Relaxed surfaces of Al2O3 (R-3c)

Miller indices refer to the conventional cell with roughly a = 4.8 Å, c = 13.0 Å. A slab's termination, or an adsorbate's site, needn't be the most stable one. Unless it was free, the lattice is the bulk crystal's, which may come from another functional.

A (0001) slab (8 Al and 12 O atoms), relaxed in r2SCAN:
20
Lattice="4.7593 0 0 -2.3796 4.1217 0 0 0 22.0998" pbc="T T F"
Al 0 0 7.672
O 3.077 0.041 7.805
O 0.877 1.436 7.805
O 3.185 2.644 7.805
Al 0 2.748 8.669
Al 2.38 1.374 8.95
O -0.733 1.46 9.95
O 1.482 2.757 9.95
O -0.749 4.026 9.95
Al 0 0 10.847
Al 0 2.748 11.253
O 0.733 1.288 12.15
O -1.631 2.843 12.15
O 0.898 4.112 12.15
Al 2.38 1.374 13.15
Al 0 0 13.431
O 1.575 0.103 14.295
O 3.882 1.312 14.295
O 1.682 2.706 14.295
Al 0 2.748 14.427

A (0001) slab with OH added as an adsorbate (24 Al, 1 H and 37 O atoms, net moment 1 μB), relaxed in r2SCAN with the first 30 atoms held:
62
Lattice="0 8.2433 0 -7.1389 4.1217 0 0 0 22.0998" pbc="T T F"
Al 0 0 6.422
Al -2.38 4.122 6.422
Al -4.759 8.243 6.422
O -1.575 2.644 6.555
O -4.062 4.163 6.555
O -6.262 5.558 6.555
O -1.503 5.558 6.555
O -3.954 6.766 6.555
O -6.441 8.285 6.555
O -1.682 8.285 6.555
O -3.882 9.679 6.555
O -6.334 10.888 6.555
Al -4.759 2.748 7.419
Al 0 2.748 7.419
Al -2.38 6.869 7.419
Al -2.38 1.374 7.7
Al -4.759 5.496 7.7
Al 0 5.496 7.7
O -0.733 1.46 8.7
O -3.278 2.757 8.7
O -5.508 4.026 8.7
O -0.749 4.026 8.7
O -3.113 5.582 8.7
O -5.657 6.879 8.7
O -0.898 6.879 8.7
O -3.128 8.148 8.7
O -5.492 9.703 8.7
Al 0 0 9.597
Al -2.38 4.122 9.597
Al -4.759 8.243 9.597
Al -4.748 2.749 10.007
Al 0 2.774 10.026
Al -2.373 6.861 10.006
O -1.647 2.851 10.858
O -3.863 4.116 10.915
O -6.405 5.408 10.909
O -1.631 5.411 10.908
O -3.994 6.958 10.912
O -6.207 8.249 10.876
O -1.459 8.229 10.891
O -4.009 9.529 10.89
O -6.379 11.081 10.902
Al -2.365 1.388 11.829
Al -7.109 9.578 11.912
Al -4.74 5.508 11.957
Al -2.322 4.107 12.191
Al -4.743 8.229 12.187
Al -7.088 12.317 12.167
O -0.755 1.411 12.89
O -3.025 2.685 13.037
O -0.743 4.188 13.013
O -5.451 6.836 13.046
O -3.117 8.357 13.025
O -5.595 9.558 13.047
O -5.538 4.209 13.064
O -3.222 5.415 13.067
O -0.671 6.833 13.065
Al -4.705 2.741 13.2
Al -2.354 6.856 13.191
Al -7.069 6.931 13.69
O -0.177 2.563 15.385
H -6.742 6.092 15.872

A (0001) slab (24 Al and 36 O atoms), relaxed in r2SCAN with the first 30 atoms held:
60
Lattice="0 8.2433 0 -7.1389 4.1217 0 0 0 22.0998" pbc="T T F"
Al 0 0 6.422
Al -2.38 4.122 6.422
Al -4.759 8.243 6.422
O -1.575 2.644 6.555
O -4.062 4.163 6.555
O -6.262 5.558 6.555
O -1.503 5.558 6.555
O -3.954 6.766 6.555
O -6.441 8.285 6.555
O -1.682 8.285 6.555
O -3.882 9.679 6.555
O -6.334 10.888 6.555
Al -4.759 2.748 7.419
Al 0 2.748 7.419
Al -2.38 6.869 7.419
Al -2.38 1.374 7.7
Al -4.759 5.496 7.7
Al 0 5.496 7.7
O -0.733 1.46 8.7
O -3.278 2.757 8.7
O -5.508 4.026 8.7
O -0.749 4.026 8.7
O -3.113 5.582 8.7
O -5.657 6.879 8.7
O -0.898 6.879 8.7
O -3.128 8.148 8.7
O -5.492 9.703 8.7
Al 0 0 9.597
Al -2.38 4.122 9.597
Al -4.759 8.243 9.597
Al -4.759 2.748 10.003
Al 0 2.748 10.003
Al -2.38 6.869 10.003
O -1.631 2.843 10.9
O -3.861 4.113 10.9
O -6.406 5.41 10.9
O -1.647 5.41 10.9
O -4.01 6.965 10.9
O -6.241 8.234 10.9
O -1.482 8.234 10.9
O -4.026 9.531 10.9
O -6.39 11.086 10.9
Al -2.38 1.374 11.9
Al -4.759 5.496 11.9
Al 0 5.496 11.9
Al 0 0 12.181
Al -2.38 4.122 12.182
Al -4.759 8.243 12.181
O -0.877 1.312 13.044
O -3.078 2.706 13.045
O -5.564 4.225 13.045
O -0.805 4.225 13.045
O -3.257 5.433 13.046
O -5.456 6.828 13.045
O -0.698 6.828 13.046
O -3.185 8.347 13.046
O -5.636 9.555 13.046
Al -4.76 2.747 13.178
Al 0 2.748 13.175
Al -2.38 6.869 13.178

A (0001) slab (24 Al and 36 O atoms), relaxed in HSE06+D4 with the first 30 atoms held:
60
Lattice="0 8.2433 0 -7.1389 4.1217 0 0 0 22.0998" pbc="T T F"
Al 0 0 6.422
Al -2.38 4.122 6.422
Al -4.759 8.243 6.422
O -1.575 2.644 6.555
O -4.062 4.163 6.555
O -6.262 5.558 6.555
O -1.503 5.558 6.555
O -3.954 6.766 6.555
O -6.441 8.285 6.555
O -1.682 8.285 6.555
O -3.882 9.679 6.555
O -6.334 10.888 6.555
Al -4.759 2.748 7.419
Al 0 2.748 7.419
Al -2.38 6.869 7.419
Al -2.38 1.374 7.7
Al -4.759 5.496 7.7
Al 0 5.496 7.7
O -0.733 1.46 8.7
O -3.278 2.757 8.7
O -5.508 4.026 8.7
O -0.749 4.026 8.7
O -3.113 5.582 8.7
O -5.657 6.879 8.7
O -0.898 6.879 8.7
O -3.128 8.148 8.7
O -5.492 9.703 8.7
Al 0 0 9.597
Al -2.38 4.122 9.597
Al -4.759 8.243 9.597
Al -4.759 2.748 9.984
Al 0 2.748 9.984
Al -2.38 6.869 9.984
O -1.628 2.844 10.882
O -3.862 4.109 10.882
O -6.409 5.412 10.882
O -1.65 5.412 10.882
O -4.007 6.966 10.882
O -6.241 8.231 10.882
O -1.482 8.231 10.882
O -4.029 9.533 10.882
O -6.387 11.088 10.882
Al -2.38 1.374 11.872
Al -4.759 5.496 11.872
Al 0 5.496 11.872
Al 0 0 12.161
Al -2.38 4.122 12.161
Al -4.759 8.243 12.161
O -0.879 1.313 13.008
O -3.078 2.704 13.008
O -5.562 4.226 13.008
O -0.803 4.226 13.008
O -3.259 5.435 13.008
O -5.457 6.826 13.008
O -0.698 6.826 13.008
O -3.183 8.348 13.008
O -5.638 9.557 13.008
Al -4.759 2.748 13.102
Al 0 2.748 13.102
Al -2.38 6.869 13.102

A (0001) slab with OH added as an adsorbate (24 Al, 1 H and 37 O atoms, net moment 1 μB), relaxed in HSE06+D4 with the first 30 atoms held:
62
Lattice="0 8.2433 0 -7.1389 4.1217 0 0 0 22.0998" pbc="T T F"
Al 0 0 6.422
Al -2.38 4.122 6.422
Al -4.759 8.243 6.422
O -1.575 2.644 6.555
O -4.062 4.163 6.555
O -6.262 5.558 6.555
O -1.503 5.558 6.555
O -3.954 6.766 6.555
O -6.441 8.285 6.555
O -1.682 8.285 6.555
O -3.882 9.679 6.555
O -6.334 10.888 6.555
Al -4.759 2.748 7.419
Al 0 2.748 7.419
Al -2.38 6.869 7.419
Al -2.38 1.374 7.7
Al -4.759 5.496 7.7
Al 0 5.496 7.7
O -0.733 1.46 8.7
O -3.278 2.757 8.7
O -5.508 4.026 8.7
O -0.749 4.026 8.7
O -3.113 5.582 8.7
O -5.657 6.879 8.7
O -0.898 6.879 8.7
O -3.128 8.148 8.7
O -5.492 9.703 8.7
Al 0 0 9.597
Al -2.38 4.122 9.597
Al -4.759 8.243 9.597
Al -4.748 2.751 9.984
Al -7.134 6.896 10.013
Al -2.372 6.858 9.985
O -1.644 2.849 10.837
O -3.862 4.11 10.898
O -6.422 5.409 10.916
O -1.631 5.412 10.891
O -3.987 6.957 10.895
O -6.201 8.247 10.856
O -1.458 8.224 10.874
O -4.012 9.531 10.865
O -6.374 11.078 10.879
Al -2.378 1.387 11.774
Al -4.739 5.506 11.933
Al -7.103 9.571 11.884
Al -7.07 12.296 12.137
Al -2.314 4.102 12.172
Al -4.736 8.228 12.164
O -0.729 1.43 12.835
O -3.012 2.673 12.999
O -5.531 4.202 13.033
O -0.734 4.192 12.978
O -3.22 5.41 13.031
O -5.437 6.837 13.016
O -0.668 6.832 13.028
O -3.101 8.362 12.977
O -5.588 9.559 13.011
Al -4.691 2.738 13.138
Al -2.352 6.852 13.1
Al -7.036 6.972 13.685
O -0.187 2.553 15.34
H -6.79 6.071 15.848
